Relaxed structures from a DFT study of S substituting for Al at the Σ11 (113)[1-10] symmetric tilt grain boundary in L12 Al3Sc

They can include metastable forms and reference structures, such as a clean host or a free molecule. Learned potentials proposed many of the starting structures, and made any amorphous part.

A periodic cell (Al131SSc44), relaxed in r2SCAN with the first 24 atoms held:
176
Lattice="11.5587 0 0 -2.8897 9.5839 0 0 0 27.6791" pbc="T T T"
Al 4.335 4.705 0
Al 10.114 4.705 0
Sc 1.445 4.833 0
Sc 7.224 4.833 0
Al 0.033 9.565 0
Al 2.856 9.565 0
Al 5.812 9.565 0
Al 8.636 9.565 0
Al -0.01 2.573 1.354
Al 2.9 2.573 1.354
Al 5.769 2.573 1.354
Al 8.679 2.573 1.354
Al 1.445 7.404 1.386
Al 7.224 7.404 1.386
Sc -1.445 7.397 1.471
Sc 4.335 7.397 1.471
Sc -1.445 7.397 26.208
Sc 4.335 7.397 26.208
Al -0.01 2.573 26.325
Al 2.9 2.573 26.325
Al 5.769 2.573 26.325
Al 8.679 2.573 26.325
Al 1.445 7.404 26.293
Al 7.224 7.404 26.293
Sc 4.339 0.41 2.615
Sc 10.121 0.407 2.617
Al 1.451 0.464 2.558
Al 7.229 0.462 2.556
Al 0.016 5.188 2.551
Al 2.89 5.187 2.556
Al 5.795 5.187 2.555
Al 8.668 5.187 2.553
Sc 1.455 3.044 3.837
Al 4.344 3.045 3.814
Sc 7.235 3.04 3.829
Al 10.127 3.044 3.802
Al 0.011 7.839 3.851
Al 2.895 7.837 3.852
Al 5.792 7.833 3.857
Al 8.675 7.836 3.856
Sc -1.426 5.652 5.039
Sc 4.35 5.651 5.049
Al 0.02 0.865 5.073
Al 2.901 0.873 5.07
Al 5.793 0.868 5.064
Al 8.684 0.864 5.063
Al 7.239 5.649 5.062
Al 1.462 5.656 5.053
Al 0.027 3.484 6.304
Al 2.923 3.487 6.321
Al 5.79 3.475 6.301
Al 8.706 3.471 6.283
Al -1.433 8.263 6.317
Sc 1.454 8.27 6.3
Al 4.348 8.252 6.319
Sc 7.238 8.26 6.312
Sc 1.478 1.302 7.544
Al 4.359 1.317 7.513
Sc 7.254 1.286 7.521
Al 10.146 1.29 7.534
Al 0.014 6.088 7.533
Al 2.904 6.076 7.542
Al 5.795 6.072 7.559
Al 8.688 6.086 7.551
Al 7.319 3.858 8.691
Al 1.485 3.925 8.784
Sc 10.149 3.908 8.795
Al 0.025 8.717 8.774
Al 2.905 8.683 8.756
Al 5.816 8.692 8.779
Al 8.677 8.681 8.784
Sc 4.426 3.931 8.896
Al 5.85 1.632 9.92
Al 0.054 1.738 9.983
Al 8.72 1.721 9.991
Al 2.942 1.762 10.012
Al -1.449 6.529 10.027
Sc 1.431 6.557 10.003
Al 4.285 6.578 10.015
Sc 7.17 6.425 10.069
S 6.187 4.147 11.178
Sc -1.43 9.176 11.221
Sc 4.348 9.167 11.219
Al 8.769 4.327 11.288
Al 0.057 4.396 11.276
Al 2.823 4.43 11.289
Al 7.249 9.11 11.261
Al 1.458 9.155 11.31
Sc 4.543 2.361 12.288
Sc 10.226 2.181 12.368
Al 7.419 2.079 12.501
Al 1.571 2.193 12.478
Al -0.022 7.031 12.49
Al 2.882 7.032 12.497
Al 8.666 6.99 12.485
Al 5.746 7.088 12.549
Al 0.051 0.015 13.841
Al 5.805 0.044 13.826
Al 2.879 0.057 13.819
Sc 7.149 4.753 13.755
Sc 1.403 4.783 13.851
Al 10.076 4.877 13.855
Al 4.268 4.971 13.939
Al 5.774 9.571 13.851
Al 1.368 2.206 15.23
Al 7.149 2.225 15.229
Al -0.047 7.023 15.194
Al 5.741 7.027 15.228
Al 8.636 7.026 15.186
Al 2.855 7.055 15.204
Sc 4.266 2.247 15.273
Sc 10.045 2.187 15.308
Al -0.037 4.413 16.392
Al 2.838 4.434 16.4
Al 5.752 4.423 16.398
Al 8.613 4.419 16.373
Al 7.193 9.14 16.417
Al 1.409 9.162 16.385
Sc -1.47 9.192 16.452
Sc 4.3 9.212 16.459
Al -1.478 6.556 17.645
Al -0.036 1.761 17.688
Al 2.851 1.773 17.684
Al 5.736 1.775 17.679
Al 8.626 1.768 17.695
Sc 1.41 6.567 17.676
Al 4.299 6.565 17.659
Sc 7.196 6.562 17.683
Al 1.41 3.943 18.892
Al 7.19 3.942 18.886
Sc 10.079 3.946 18.879
Sc 4.301 3.951 18.886
Al -0.025 8.737 18.905
Al 2.858 8.737 18.908
Al 5.753 8.735 18.913
Al 8.642 8.731 18.911
Sc 1.42 1.327 20.142
Sc 7.195 1.329 20.142
Al -0.029 6.115 20.144
Al 2.863 6.114 20.146
Al 5.751 6.115 20.147
Al 8.646 6.111 20.145
Al 4.307 1.334 20.151
Al 10.086 1.331 20.152
Al -0.022 3.506 21.374
Al 2.869 3.507 21.377
Al 5.756 3.508 21.375
Al 8.65 3.505 21.376
Al -1.464 8.288 21.365
Sc 1.424 8.296 21.373
Al 4.313 8.289 21.367
Sc 7.205 8.293 21.376
Al -0.012 0.887 22.61
Al 2.871 0.886 22.61
Al 5.766 0.886 22.611
Al 8.65 0.885 22.61
Sc -1.462 5.671 22.638
Al 1.428 5.677 22.629
Sc 4.317 5.671 22.64
Al 7.207 5.676 22.63
Sc 1.434 3.056 23.845
Sc 7.213 3.055 23.845
Al -0.008 7.853 23.826
Al 2.876 7.852 23.828
Al 5.77 7.853 23.826
Al 8.657 7.852 23.827
Al 4.323 3.057 23.871
Al 10.103 3.056 23.868
Sc 4.327 0.416 25.063
Sc 10.107 0.416 25.063
Al 1.438 0.47 25.121
Al 7.217 0.469 25.121
Al 0.001 5.192 25.124
Al 2.874 5.194 25.127
Al 5.78 5.192 25.126
Al 8.654 5.194 25.127

A periodic cell (Al131SSc44), relaxed in r2SCAN with the first 24 atoms held:
176
Lattice="11.5587 0 0 -2.8897 9.5839 0 0 0 27.6791" pbc="T T T"
Al 4.335 4.705 0
Al 10.114 4.705 0
Sc 1.445 4.833 0
Sc 7.224 4.833 0
Al 0.033 9.565 0
Al 2.856 9.565 0
Al 5.812 9.565 0
Al 8.636 9.565 0
Al -0.01 2.573 1.354
Al 2.9 2.573 1.354
Al 5.769 2.573 1.354
Al 8.679 2.573 1.354
Al 1.445 7.404 1.386
Al 7.224 7.404 1.386
Sc -1.445 7.397 1.471
Sc 4.335 7.397 1.471
Sc -1.445 7.397 26.208
Sc 4.335 7.397 26.208
Al -0.01 2.573 26.325
Al 2.9 2.573 26.325
Al 5.769 2.573 26.325
Al 8.679 2.573 26.325
Al 1.445 7.404 26.293
Al 7.224 7.404 26.293
Sc 4.334 0.406 2.612
Sc 10.113 0.407 2.614
Al 1.444 0.461 2.557
Al 7.225 0.461 2.555
Al 0.007 5.186 2.552
Al 2.883 5.185 2.551
Al 5.788 5.186 2.552
Al 8.662 5.186 2.551
Sc 1.445 3.039 3.832
Al 4.336 3.04 3.804
Sc 7.226 3.039 3.832
Al 10.114 3.042 3.806
Al 0.003 7.833 3.85
Al 2.887 7.833 3.851
Al 5.783 7.833 3.852
Al 8.664 7.835 3.852
Sc -1.445 5.649 5.04
Sc 4.335 5.646 5.041
Al 1.443 5.652 5.048
Al 0 0.863 5.065
Al 2.886 0.859 5.063
Al 5.783 0.859 5.062
Al 8.668 0.862 5.066
Al 7.226 5.654 5.051
Al -0.006 3.476 6.299
Al 2.888 3.472 6.292
Al 5.783 3.475 6.293
Al 8.673 3.478 6.301
Al -1.446 8.254 6.31
Sc 1.445 8.258 6.301
Al 4.336 8.253 6.31
Sc 7.223 8.265 6.31
Sc 1.438 1.283 7.524
Al 4.334 1.286 7.506
Sc 7.229 1.284 7.524
Al 10.112 1.299 7.525
Al -0.003 6.077 7.537
Al 2.894 6.077 7.537
Al 5.777 6.08 7.541
Al 8.668 6.08 7.542
Al 1.435 3.901 8.757
Sc 4.334 3.896 8.768
Al 7.233 3.907 8.76
Sc 10.113 3.912 8.804
Al -0.001 8.678 8.763
Al 2.893 8.675 8.759
Al 5.785 8.69 8.775
Al 8.66 8.692 8.781
Al 2.866 1.712 9.943
Al 5.796 1.711 9.943
Al 0.004 1.733 9.987
Al 8.668 1.734 9.988
Al -1.447 6.521 10.044
Sc 1.456 6.5 10.022
Sc 7.211 6.513 10.033
Al 4.334 6.506 10.065
Al 2.858 4.313 11.197
Al 5.807 4.317 11.198
Al 1.441 9.067 11.244
Sc -1.439 9.167 11.222
Sc 4.329 9.179 11.217
Al 0.015 4.387 11.311
Al 8.656 4.393 11.311
Al 7.227 9.119 11.288
Sc 4.329 2.075 12.279
Sc 10.118 2.194 12.365
Al 1.43 2.158 12.457
Al 7.24 2.174 12.457
Al -0.018 6.988 12.494
Al 8.689 6.999 12.498
Al 2.887 7.08 12.518
Al 5.78 7.096 12.524
S 4.329 4.277 13.402
Al 0.032 0.033 13.845
Al 2.86 0.015 13.844
Sc 1.605 4.764 13.832
Sc 7.063 4.781 13.833
Al -1.445 4.876 13.835
Al 5.82 0.061 13.856
Al 8.624 0.074 13.852
Al 1.442 2.215 15.235
Al 7.222 2.232 15.241
Al -0.011 7.026 15.189
Al 8.68 7.024 15.193
Al 2.908 7.071 15.191
Al 5.753 7.071 15.194
Sc 10.116 2.228 15.311
Sc 4.329 2.297 15.253
Al 0.018 4.435 16.382
Al 8.655 4.437 16.382
Al 7.22 9.146 16.385
Al 1.446 9.163 16.366
Al 2.88 4.433 16.46
Al 5.782 4.433 16.458
Sc -1.444 9.205 16.454
Sc 4.331 9.224 16.473
Al -1.444 6.565 17.642
Al 0.008 1.78 17.688
Al 2.888 1.779 17.688
Al 5.771 1.78 17.692
Al 8.665 1.781 17.693
Sc 1.443 6.578 17.681
Al 4.332 6.579 17.666
Sc 7.224 6.573 17.682
Al 1.445 3.949 18.888
Al 7.222 3.95 18.889
Sc 4.332 3.954 18.917
Sc 10.114 3.952 18.881
Al 0.003 8.741 18.903
Al 2.885 8.745 18.914
Al 5.781 8.743 18.916
Al 8.664 8.739 18.904
Sc 1.443 1.33 20.144
Sc 7.224 1.335 20.148
Al -0.002 6.117 20.143
Al 8.67 6.116 20.145
Al 4.333 1.336 20.154
Al 10.114 1.339 20.156
Al 2.889 6.123 20.155
Al 5.778 6.122 20.155
Al -0.003 3.508 21.377
Al 2.887 3.51 21.381
Al 5.778 3.51 21.383
Al 8.672 3.51 21.38
Al -1.446 8.291 21.366
Sc 1.443 8.3 21.374
Al 4.333 8.294 21.371
Sc 7.224 8.299 21.377
Al 0.003 0.888 22.613
Al 2.885 0.888 22.613
Al 5.783 0.887 22.615
Al 8.666 0.889 22.614
Sc -1.445 5.674 22.64
Al 1.443 5.68 22.633
Sc 4.333 5.673 22.645
Al 7.225 5.681 22.632
Sc 1.444 3.056 23.846
Sc 7.223 3.057 23.847
Al 0 7.854 23.826
Al 2.888 7.854 23.828
Al 5.78 7.857 23.828
Al 8.667 7.854 23.827
Al 4.334 3.057 23.875
Al 10.113 3.058 23.87
Sc 4.334 0.416 25.066
Sc 10.114 0.417 25.065
Al 1.445 0.471 25.122
Al 7.224 0.47 25.122
Al 0.007 5.193 25.126
Al 2.88 5.195 25.128
Al 5.788 5.193 25.128
Al 8.66 5.195 25.127

A slab (Al131SSc44), relaxed in r2SCAN with the first 24 atoms held:
176
Lattice="11.5587 0 0 -2.8897 9.5839 0 0 0 39.16" pbc="T T F"
Sc -1.445 7.403 18.724
Sc 4.334 7.403 18.724
Al -0.007 2.579 18.839
Al 2.896 2.579 18.839
Al 5.773 2.579 18.839
Al 8.675 2.579 18.839
Al 1.444 7.412 18.81
Al 7.224 7.412 18.81
Al 4.334 4.71 20.189
Al 10.114 4.71 20.189
Sc 1.444 4.84 20.193
Sc 7.224 4.84 20.193
Al 0.034 9.574 20.193
Al 2.855 9.574 20.193
Al 5.814 9.574 20.193
Al 8.635 9.574 20.193
Al -0.008 2.581 21.546
Al 2.897 2.581 21.546
Al 5.772 2.581 21.546
Al 8.677 2.581 21.546
Al 1.444 7.412 21.581
Al 7.224 7.412 21.581
Sc -1.445 7.401 21.663
Sc 4.334 7.401 21.663
S 4.334 4.379 5.806
Sc 1.858 4.697 6.453
Sc 6.812 4.688 6.45
Al -1.438 4.926 6.467
Al 3.021 0.006 6.589
Al 5.728 0.046 6.568
Al 8.551 9.539 6.587
Al 5.808 9.572 6.57
Sc 4.334 2.429 7.532
Al 1.436 2.118 7.56
Al 7.228 2.143 7.602
Al 0.05 6.95 7.557
Al 8.622 6.937 7.556
Sc 10.111 2.225 7.65
Al 2.861 7.083 7.716
Al 5.799 7.058 7.727
Al 0.017 4.373 8.854
Al 8.657 4.379 8.86
Sc -1.445 9.107 8.942
Al 2.862 4.361 9.049
Sc 4.337 9.139 9.013
Al 7.215 9.149 8.988
Al 1.456 9.172 8.963
Al 5.809 4.365 9.05
Al 0.028 1.774 10.125
Al 2.881 1.755 10.133
Al 8.651 1.778 10.143
Al -1.442 6.5 10.068
Al 5.783 1.762 10.155
Sc 1.433 6.528 10.223
Al 4.334 6.537 10.18
Sc 7.237 6.528 10.229
Al 1.441 3.922 11.421
Sc 4.335 3.929 11.447
Al 7.229 3.929 11.427
Sc 10.116 3.926 11.401
Al -0.007 8.709 11.409
Al 2.892 8.72 11.439
Al 5.776 8.718 11.443
Al 8.681 8.706 11.411
Sc 1.44 1.311 12.639
Al 4.333 1.312 12.64
Al 10.117 1.321 12.642
Sc 7.23 1.324 12.654
Al -0.005 6.092 12.659
Al 2.889 6.103 12.679
Al 5.78 6.105 12.681
Al 8.678 6.096 12.661
Al -0.006 3.487 13.89
Al 2.888 3.488 13.892
Al 5.779 3.493 13.897
Al 8.679 3.491 13.895
Al -1.444 8.283 13.892
Sc 1.441 8.29 13.88
Al 4.335 8.288 13.902
Sc 7.229 8.291 13.884
Al 0.003 0.882 15.12
Al 2.885 0.88 15.119
Al 5.781 0.882 15.123
Al 8.67 0.884 15.124
Al 1.443 5.67 15.141
Al 7.226 5.672 15.144
Sc -1.443 5.662 15.155
Sc 4.334 5.662 15.168
Al 0.001 7.85 16.34
Al 2.886 7.851 16.342
Al 5.782 7.852 16.343
Al 8.667 7.85 16.342
Sc 1.445 3.051 16.356
Al 4.335 3.051 16.389
Sc 7.224 3.052 16.359
Al 10.114 3.051 16.383
Sc 4.333 0.418 17.577
Sc 10.115 0.419 17.577
Al 1.445 0.47 17.631
Al 7.225 0.47 17.635
Al 0.008 5.195 17.638
Al 2.88 5.196 17.642
Al 5.789 5.197 17.641
Al 8.66 5.197 17.64
Al 0.009 5.196 22.746
Al 2.88 5.197 22.745
Al 5.789 5.197 22.746
Al 8.659 5.197 22.745
Sc 4.335 0.419 22.807
Sc 10.114 0.42 22.807
Al 1.445 0.47 22.753
Al 7.224 0.47 22.754
Sc 1.445 3.051 24.02
Al 4.335 3.053 24.006
Sc 7.224 3.052 24.02
Al 10.114 3.053 24.007
Al 2.888 7.854 24.05
Al 8.667 7.854 24.05
Al 0.001 7.854 24.05
Al 5.78 7.854 24.05
Sc -1.445 5.668 25.232
Al 1.445 5.673 25.229
Sc 4.335 5.668 25.232
Al 7.224 5.673 25.229
Al 0.004 0.88 25.263
Al 2.886 0.88 25.263
Al 5.783 0.879 25.263
Al 8.665 0.88 25.263
Al 0.005 3.493 26.49
Al 2.885 3.493 26.49
Al 5.784 3.493 26.49
Al 8.665 3.493 26.49
Al -1.445 8.278 26.523
Sc 1.445 8.29 26.511
Al 4.335 8.278 26.523
Sc 7.224 8.29 26.511
Sc 1.445 1.318 27.739
Al 4.334 1.319 27.719
Sc 7.224 1.318 27.739
Al 10.114 1.319 27.719
Al 0.008 6.089 27.718
Al 2.884 6.089 27.718
Al 5.787 6.089 27.718
Al 8.663 6.089 27.717
Sc 4.334 3.908 28.937
Sc 10.114 3.908 28.937
Al 1.445 3.902 29.031
Al 7.224 3.902 29.03
Al 0.012 8.73 29.002
Al 2.877 8.73 29.004
Al 5.792 8.73 29.002
Al 8.656 8.73 29.004
Al 0 1.753 30.218
Al 2.889 1.753 30.219
Al 5.779 1.753 30.218
Al 8.669 1.753 30.219
Al -1.445 6.541 30.157
Sc 1.445 6.509 30.168
Al 4.335 6.541 30.157
Sc 7.224 6.509 30.168
Al -0.025 4.38 31.532
Al 2.914 4.38 31.531
Al 5.755 4.38 31.532
Al 8.694 4.38 31.531
Sc -1.445 9.216 31.492
Sc 4.334 9.216 31.492
Al 1.445 9.074 31.6
Al 7.224 9.074 31.6
Al 1.445 2.37 32.604
Al 7.225 2.37 32.604
Al -0.083 6.944 32.563
Al 2.973 6.943 32.561
Al 5.696 6.944 32.563
Al 8.752 6.943 32.561
Sc 4.334 2.117 32.66
Sc 10.114 2.117 32.66

A slab (Al131SSc44), relaxed in r2SCAN with the first 24 atoms held:
176
Lattice="11.5587 0 0 -2.8897 9.5839 0 0 0 39.16" pbc="T T F"
Sc -1.445 7.403 18.724
Sc 4.334 7.403 18.724
Al -0.007 2.579 18.839
Al 2.896 2.579 18.839
Al 5.773 2.579 18.839
Al 8.675 2.579 18.839
Al 1.444 7.412 18.81
Al 7.224 7.412 18.81
Al 4.334 4.71 20.189
Al 10.114 4.71 20.189
Sc 1.444 4.84 20.193
Sc 7.224 4.84 20.193
Al 0.034 9.574 20.193
Al 2.855 9.574 20.193
Al 5.814 9.574 20.193
Al 8.635 9.574 20.193
Al -0.008 2.581 21.546
Al 2.897 2.581 21.546
Al 5.772 2.581 21.546
Al 8.677 2.581 21.546
Al 1.444 7.412 21.581
Al 7.224 7.412 21.581
Sc -1.445 7.401 21.663
Sc 4.334 7.401 21.663
Sc 1.446 4.729 6.497
Sc 7.225 4.729 6.497
Al -1.444 4.984 6.55
Al 4.336 4.984 6.55
Al 0.082 9.556 6.591
Al 2.809 9.558 6.59
Al 5.861 9.556 6.591
Al 8.589 9.558 6.59
Al 1.445 2.105 7.56
Al 7.224 2.105 7.56
Al 0.026 6.993 7.623
Al 2.865 6.992 7.622
Al 5.805 6.993 7.624
Al 8.644 6.992 7.622
Sc 4.335 2.245 7.659
Sc 10.114 2.245 7.659
Al 0 4.365 8.936
Al 2.891 4.365 8.938
Al 5.779 4.365 8.936
Al 8.67 4.365 8.938
Sc -1.444 9.123 8.988
Sc 4.335 9.123 8.988
Al 1.445 9.155 8.992
Al 7.225 9.155 8.992
Al 2.878 1.76 10.15
Al -1.444 6.514 10.123
Al 4.335 6.514 10.123
Al 0.013 1.76 10.151
Al 5.792 1.76 10.151
Al 8.657 1.759 10.15
Sc 1.445 6.521 10.216
Sc 7.225 6.52 10.217
Al 1.445 3.929 11.433
Sc 4.335 3.929 11.42
Al 7.225 3.929 11.433
Sc 10.114 3.929 11.42
Al -0.005 8.706 11.429
Al 2.897 8.706 11.429
Al 5.774 8.706 11.429
Al 8.676 8.706 11.429
Sc 1.445 1.319 12.645
Al 4.335 1.314 12.641
Sc 7.224 1.319 12.645
Al 10.114 1.314 12.64
Al -0.005 6.1 12.666
Al 2.896 6.1 12.666
Al 5.774 6.1 12.666
Al 8.675 6.1 12.666
Al -0.004 3.493 13.894
Al 2.894 3.492 13.894
Al 5.776 3.493 13.894
Al 8.673 3.493 13.894
Al -1.445 8.284 13.896
Sc 1.445 8.289 13.886
Al 4.334 8.284 13.896
Sc 7.224 8.289 13.886
Al 0.002 0.884 15.12
Al 2.887 0.884 15.119
Al 5.781 0.884 15.119
Al 8.666 0.884 15.119
Al 1.445 5.67 15.141
Al 7.224 5.67 15.141
Sc -1.445 5.664 15.163
Sc 4.335 5.664 15.163
Al 0.002 7.851 16.342
Al 2.887 7.851 16.342
Al 5.781 7.851 16.343
Al 8.666 7.851 16.343
Sc 1.445 3.053 16.358
Al 4.334 3.054 16.386
Sc 7.224 3.053 16.359
Al 10.114 3.054 16.386
Sc 4.334 0.419 17.575
Sc 10.113 0.42 17.576
Al 1.445 0.47 17.634
Al 7.224 0.47 17.635
Al 0.01 5.197 17.64
Al 2.879 5.197 17.641
Al 5.789 5.197 17.641
Al 8.658 5.197 17.641
Al 1.445 0.472 22.748
Al 7.223 0.473 22.749
Al 0.009 5.196 22.745
Al 2.878 5.198 22.744
Al 5.789 5.196 22.745
Al 8.66 5.196 22.746
Sc 4.334 0.419 22.807
Sc 10.113 0.418 22.802
Sc 1.448 3.054 24.02
Al 4.335 3.055 24.006
Sc 7.221 3.06 24.032
Al 10.114 3.056 24.005
Al 0.003 7.846 24.041
Al 2.887 7.849 24.043
Al 5.777 7.854 24.046
Al 8.672 7.853 24.044
Al 0.005 0.885 25.245
Sc -1.445 5.673 25.243
Al 1.445 5.671 25.23
Sc 4.338 5.67 25.231
Al 7.227 5.672 25.241
Al 2.886 0.88 25.256
Al 5.783 0.88 25.259
Al 8.663 0.884 25.252
Al 0.006 3.504 26.488
Al 2.895 3.497 26.501
Al 5.778 3.507 26.512
Al 8.659 3.514 26.499
Al -1.452 8.267 26.532
Sc 1.441 8.285 26.49
Al 4.341 8.263 26.55
Sc 7.229 8.293 26.475
Sc 1.453 1.314 27.706
Al 4.335 1.313 27.741
Sc 7.216 1.33 27.709
Al 10.112 1.329 27.681
Al 2.872 6.085 27.711
Al 5.828 6.094 27.738
Al 0.005 6.097 27.753
Al 8.647 6.104 27.774
Sc 10.104 3.909 28.941
Al 8.653 8.721 28.947
Al 1.428 3.895 29.017
Sc 4.339 3.903 28.99
Al -0.01 8.689 28.978
Al 2.879 8.725 28.977
Al 5.798 8.746 28.964
Al 7.24 3.929 29.077
Al 4.364 6.621 29.956
Al 0.014 1.74 30.149
Al 2.864 1.704 30.228
Al 5.811 1.692 30.236
Al 8.649 1.685 30.177
Al -1.439 6.521 30.202
Sc 1.499 6.493 30.238
Sc 7.2 6.641 30.453
Al 1.389 9.133 31.369
Al 2.742 4.195 31.503
Al 5.932 4.187 31.537
Sc -1.629 9.119 31.5
Al 8.694 4.229 31.611
Al -0.052 4.286 31.585
Sc 4.41 9.005 31.561
Al 4.335 6.041 32.489
Sc 10.161 1.524 32.568
Al 7.312 2.132 32.629
Al 1.379 2.217 32.628
S 7.526 8.429 32.563
Sc 4.341 2.043 32.68
Al 9.027 6.622 32.748
Al 0.029 6.906 32.729
Al 2.396 7.672 33.296

A slab (Al131SSc44), relaxed in r2SCAN with the first 24 atoms held:
176
Lattice="11.5587 0 0 -2.8897 9.5839 0 0 0 39.16" pbc="T T F"
Sc -1.445 7.403 18.724
Sc 4.334 7.403 18.724
Al -0.007 2.579 18.839
Al 2.896 2.579 18.839
Al 5.773 2.579 18.839
Al 8.675 2.579 18.839
Al 1.444 7.412 18.81
Al 7.224 7.412 18.81
Al 4.334 4.71 20.189
Al 10.114 4.71 20.189
Sc 1.444 4.84 20.193
Sc 7.224 4.84 20.193
Al 0.034 9.574 20.193
Al 2.855 9.574 20.193
Al 5.814 9.574 20.193
Al 8.635 9.574 20.193
Al -0.008 2.581 21.546
Al 2.897 2.581 21.546
Al 5.772 2.581 21.546
Al 8.677 2.581 21.546
Al 1.444 7.412 21.581
Al 7.224 7.412 21.581
Sc -1.445 7.401 21.663
Sc 4.334 7.401 21.663
Sc 1.446 4.729 6.496
Sc 7.225 4.729 6.496
Al -1.444 4.984 6.55
Al 4.336 4.983 6.55
Al 0.082 9.556 6.59
Al 2.809 9.557 6.59
Al 5.861 9.556 6.59
Al 8.588 9.557 6.59
Al 1.445 2.104 7.559
Al 7.225 2.104 7.559
Al 0.026 6.992 7.623
Al 2.865 6.992 7.622
Al 5.806 6.992 7.623
Al 8.645 6.992 7.622
Sc 4.335 2.245 7.659
Sc 10.115 2.245 7.659
Al 0 4.364 8.936
Al 2.891 4.365 8.937
Al 5.779 4.364 8.936
Al 8.67 4.365 8.937
Sc -1.444 9.122 8.988
Sc 4.335 9.122 8.988
Al 1.445 9.154 8.992
Al 7.225 9.154 8.992
Al 2.878 1.759 10.149
Al 8.657 1.759 10.149
Al -1.444 6.513 10.123
Al 4.335 6.513 10.123
Al 0.013 1.759 10.151
Al 5.792 1.759 10.151
Sc 1.445 6.52 10.216
Sc 7.225 6.52 10.216
Al 1.446 3.928 11.433
Sc 4.335 3.929 11.42
Al 7.225 3.928 11.433
Sc 10.114 3.929 11.42
Al -0.005 8.706 11.429
Al 2.897 8.705 11.428
Al 5.774 8.705 11.429
Al 8.676 8.706 11.428
Sc 1.445 1.319 12.645
Al 4.335 1.313 12.64
Sc 7.224 1.319 12.645
Al 10.114 1.313 12.64
Al -0.005 6.099 12.666
Al 2.896 6.099 12.666
Al 5.774 6.099 12.666
Al 8.675 6.099 12.666
Al -0.003 3.492 13.894
Al 2.894 3.492 13.894
Al 5.776 3.492 13.894
Al 8.673 3.491 13.894
Al -1.445 8.284 13.896
Sc 1.445 8.288 13.885
Al 4.335 8.284 13.896
Sc 7.224 8.288 13.886
Al 0.002 0.883 15.119
Al 2.887 0.883 15.119
Al 5.781 0.883 15.119
Al 8.666 0.883 15.119
Al 1.445 5.67 15.141
Al 7.224 5.67 15.141
Sc -1.445 5.663 15.163
Sc 4.335 5.663 15.163
Al 0.002 7.85 16.342
Al 2.887 7.85 16.342
Al 5.781 7.85 16.343
Al 8.667 7.851 16.343
Sc 1.445 3.053 16.358
Al 4.335 3.053 16.386
Sc 7.224 3.052 16.358
Al 10.114 3.052 16.385
Sc 4.334 0.419 17.575
Sc 10.113 0.419 17.575
Al 1.445 0.47 17.633
Al 7.224 0.47 17.634
Al 0.01 5.197 17.639
Al 2.879 5.197 17.641
Al 5.789 5.196 17.641
Al 8.659 5.197 17.641
Al 1.445 0.471 22.747
Al 7.223 0.473 22.749
Al 0.011 5.198 22.746
Al 2.88 5.198 22.747
Al 5.788 5.197 22.747
Al 8.659 5.197 22.745
Sc 4.334 0.419 22.806
Sc 10.114 0.418 22.804
Sc 1.447 3.051 24.017
Al 4.335 3.055 24.009
Sc 7.222 3.057 24.028
Al 10.114 3.055 24.004
Al 0.003 7.848 24.044
Al 2.887 7.848 24.046
Al 5.778 7.852 24.049
Al 8.669 7.851 24.047
Al 0.006 0.882 25.249
Sc -1.449 5.671 25.237
Al 1.447 5.673 25.226
Sc 4.339 5.669 25.24
Al 7.222 5.673 25.243
Al 2.887 0.88 25.255
Al 5.781 0.879 25.258
Al 8.663 0.881 25.252
Al 0.007 3.501 26.484
Al 2.893 3.497 26.498
Al 5.779 3.505 26.506
Al 8.659 3.507 26.492
Al -1.449 8.271 26.536
Sc 1.444 8.285 26.499
Al 4.338 8.268 26.541
Sc 7.225 8.289 26.489
Sc 1.456 1.322 27.706
Al 4.335 1.316 27.724
Sc 7.212 1.325 27.711
Al 10.113 1.328 27.68
Al 0.004 6.092 27.721
Al 2.89 6.086 27.726
Al 5.803 6.095 27.755
Al 8.645 6.099 27.75
Sc 10.106 3.918 28.929
Al 1.44 3.882 29.049
Sc 4.343 3.898 28.983
Al 0.008 8.718 28.987
Al 2.883 8.713 28.986
Al 5.791 8.732 28.966
Al 8.653 8.742 28.971
Al 7.23 3.914 29.069
Al 8.665 1.702 30.15
Al 0.003 1.723 30.151
Al 2.875 1.718 30.219
Al 5.791 1.697 30.219
Sc 1.44 6.483 30.164
Al -1.44 6.558 30.158
Al 4.331 6.565 30.154
Sc 7.229 6.593 30.331
Al 1.441 9.079 31.518
Sc 4.417 9.13 31.497
Sc -1.527 9.151 31.503
Al 8.688 4.228 31.562
Al -0.067 4.316 31.56
Al 5.845 4.268 31.559
Al 2.888 4.355 31.571
Sc 10.12 1.642 32.556
Al 7.271 2.204 32.609
Al 1.39 2.293 32.59
Sc 4.32 2.055 32.655
Al 5.403 6.595 32.688
Al 9.053 6.595 32.677
Al 0.071 6.98 32.661
Al 2.809 6.992 32.665
S 7.223 8.23 32.677
